Relaxed crystal structures

Ca4AuHgCd2 (P4/mmm), relaxed in r2SCAN:
{"group": "P4/mmm", "cell": {"a": 3.736, "c": 15.06}, "sites": [["Ca", "2g", 0, 0, 0.1142], ["Ca", "2g", 0, 0, 0.3769], ["Au", "1c", 0.5, 0.5, 0], ["Hg", "1d", 0.5, 0.5, 0.5], ["Cd", "2h", 0.5, 0.5, 0.2468]]}

Ba2Ca4CuHg (P4/mmm), relaxed in r2SCAN:
{"group": "P4/mmm", "cell": {"a": 3.79, "c": 20.737}, "sites": [["Ca", "2g", 0, 0, 0.0806], ["Ca", "2g", 0, 0, 0.4121], ["Cu", "1c", 0.5, 0.5, 0], ["Hg", "1d", 0.5, 0.5, 0.5], ["Ba", "2h", 0.5, 0.5, 0.2464]]}

Ti4Nb2HgSb (Pmmm), relaxed in r2SCAN:
{"group": "Pmmm", "cell": {"a": 5.249, "b": 5.248, "c": 5.176}, "sites": [["Hg", "1a", 0, 0, 0], ["Sb", "1h", 0.5, 0.5, 0.5], ["Ti", "2j", 0.2511, 0, 0.5], ["Ti", "2o", 0.5, 0.2452, 0], ["Nb", "2r", 0, 0.5, 0.25]]}

Ti2Nb4HgSn (Pmmm), relaxed in r2SCAN:
{"group": "Pmmm", "cell": {"a": 5.219, "b": 5.232, "c": 5.34}, "sites": [["Hg", "1a", 0, 0, 0], ["Sn", "1h", 0.5, 0.5, 0.5], ["Nb", "2j", 0.2461, 0, 0.5], ["Nb", "2o", 0.5, 0.2564, 0], ["Ti", "2r", 0, 0.5, 0.2469]]}

Ti4TaNb2Hg (I4/mmm), relaxed in r2SCAN:
{"group": "I4/mmm", "cell": {"a": 6.48, "c": 6.643}, "sites": [["Hg", "2a", 0, 0, 0], ["Ta", "2b", 0, 0, 0.5], ["Nb", "4c", 0, 0.5, 0], ["Ti", "8f", 0.25, 0.25, 0.25]]}

Sr4CaCu2Hg (I4/mcm), relaxed in r2SCAN:
{"group": "I4/mcm", "cell": {"a": 8.209, "c": 15.777}, "sites": [["Ca", "4c", 0, 0, 0], ["Sr", "16l", 0.1742, 0.6742, 0.1386], ["Hg", "4a", 0, 0, 0.25], ["Cu", "8h", 0.3927, 0.8927, 0]]}

Ba2SrCa4Hg (P4/mmm), relaxed in r2SCAN:
{"group": "P4/mmm", "cell": {"a": 4.169, "c": 21.091}, "sites": [["Hg", "1a", 0, 0, 0], ["Ba", "2h", 0.5, 0.5, 0.0937], ["Ca", "2g", 0, 0, 0.2435], ["Ca", "2h", 0.5, 0.5, 0.3646], ["Sr", "1b", 0, 0, 0.5]]}

SrCa4La2Hg (P4/mmm), relaxed in r2SCAN:
{"group": "P4/mmm", "cell": {"a": 3.979, "c": 20.547}, "sites": [["Hg", "1a", 0, 0, 0], ["La", "2h", 0.5, 0.5, 0.0894], ["Ca", "2g", 0, 0, 0.2164], ["Ca", "2h", 0.5, 0.5, 0.3507], ["Sr", "1b", 0, 0, 0.5]]}

Ti2Nb4HgZn (Pmmm), relaxed in r2SCAN:
{"group": "Pmmm", "cell": {"a": 5.172, "b": 5.151, "c": 5.234}, "sites": [["Hg", "1a", 0, 0, 0], ["Zn", "1h", 0.5, 0.5, 0.5], ["Nb", "2j", 0.2506, 0, 0.5], ["Nb", "2o", 0.5, 0.258, 0], ["Ti", "2r", 0, 0.5, 0.2526]]}

Ti4Mo2HgSb (Pmmm), relaxed in r2SCAN:
{"group": "Pmmm", "cell": {"a": 5.216, "b": 5.092, "c": 5.126}, "sites": [["Hg", "1a", 0, 0, 0], ["Sb", "1h", 0.5, 0.5, 0.5], ["Ti", "2j", 0.2471, 0, 0.5], ["Ti", "2o", 0.5, 0.2485, 0], ["Mo", "2r", 0, 0.5, 0.2673]]}

BaSr2Ca4Hg (P4/mmm), relaxed in r2SCAN:
{"group": "P4/mmm", "cell": {"a": 4.039, "c": 21.658}, "sites": [["Hg", "1a", 0, 0, 0], ["Sr", "2h", 0.5, 0.5, 0.0866], ["Ca", "2g", 0, 0, 0.2262], ["Ca", "2h", 0.5, 0.5, 0.3516], ["Ba", "1b", 0, 0, 0.5]]}

Ti4Nb2HgSn (Pmmm), relaxed in r2SCAN:
{"group": "Pmmm", "cell": {"a": 5.257, "b": 5.269, "c": 5.174}, "sites": [["Hg", "1a", 0, 0, 0], ["Sn", "1h", 0.5, 0.5, 0.5], ["Ti", "2j", 0.2513, 0, 0.5], ["Ti", "2o", 0.5, 0.2447, 0], ["Nb", "2r", 0, 0.5, 0.2484]]}
